Relaxed crystal structures

Rb2LiTlF6 (Fm-3m), relaxed in HSE06:
{"group": "Fm-3m", "cell": {"a": 8.573}, "sites": [["Rb", "8c", 0.25, 0.25, 0.25], ["Li", "4a", 0, 0, 0], ["Tl", "4b", 0.5, 0.5, 0.5], ["F", "24e", 0.2475, 0, 0]]}

K2LiGaF6 (Fm-3m), relaxed in HSE06:
{"group": "Fm-3m", "cell": {"a": 8.003}, "sites": [["K", "8c", 0.25, 0.25, 0.25], ["Li", "4a", 0, 0, 0], ["Ga", "4b", 0.5, 0.5, 0.5], ["F", "24e", 0.2622, 0, 0]]}

Rb2LiInF6 (Fm-3m), relaxed in HSE06:
{"group": "Fm-3m", "cell": {"a": 8.462}, "sites": [["Rb", "8c", 0.25, 0.25, 0.25], ["Li", "4a", 0, 0, 0], ["In", "4b", 0.5, 0.5, 0.5], ["F", "24e", 0.2536, 0, 0]]}

LiTl2GaF6 (Fm-3m), relaxed in HSE06:
{"group": "Fm-3m", "cell": {"a": 8.31}, "sites": [["Tl", "8c", 0.25, 0.25, 0.25], ["Li", "4a", 0, 0, 0], ["Ga", "4b", 0.5, 0.5, 0.5], ["F", "24e", 0.2689, 0, 0]]}

LiTl2LuF6 (Fm-3m), relaxed in HSE06:
{"group": "Fm-3m", "cell": {"a": 8.586}, "sites": [["Tl", "8c", 0.25, 0.25, 0.25], ["Li", "4a", 0, 0, 0], ["Lu", "4b", 0.5, 0.5, 0.5], ["F", "24e", 0.2503, 0, 0]]}

Li2PbYbF6 (Fm-3m), relaxed in HSE06:
{"group": "Fm-3m", "cell": {"a": 7.661}, "sites": [["Li", "8c", 0.25, 0.25, 0.25], ["Pb", "4a", 0, 0, 0], ["Yb", "4b", 0.5, 0.5, 0.5], ["F", "24d", 0, 0.25, 0.25]]}

Li2BaPbF6 (Fm-3m), relaxed in HSE06:
{"group": "Fm-3m", "cell": {"a": 7.886}, "sites": [["Li", "8c", 0.25, 0.25, 0.25], ["Pb", "4a", 0, 0, 0], ["Ba", "4b", 0.5, 0.5, 0.5], ["F", "24d", 0, 0.25, 0.25]]}

LiTl2LuF6 (R-3m), relaxed in HSE06:
{"group": "R-3m", "cell": {"a": 6.175, "c": 31.891}, "sites": [["Tl", "6c", 0, 0, 0.1294], ["Tl", "6c", 0, 0, 0.2642], ["Li", "6c", 0, 0, 0.3794], ["Lu", "3a", 0, 0, 0], ["Lu", "3b", 0, 0, 0.5], ["F", "18h", 0.1652, -0.1652, 0.4627], ["F", "18h", 0.1693, -0.1693, 0.6276]]}

LiTl2LuF6 (P63mc), relaxed in HSE06:
{"group": "P6_3mc", "cell": {"a": 6.158, "c": 10.284}, "sites": [["Tl", "2a", 0, 0, 0.55], ["Tl", "2b", "1/3", "2/3", 0.3614], ["Li", "2b", "1/3", "2/3", 1.0371], ["Lu", "2b", "1/3", "2/3", 0.7401], ["F", "6c", 0.5045, -0.5045, 0.6318], ["F", "6c", 0.1844, -0.1844, 0.8797]]}
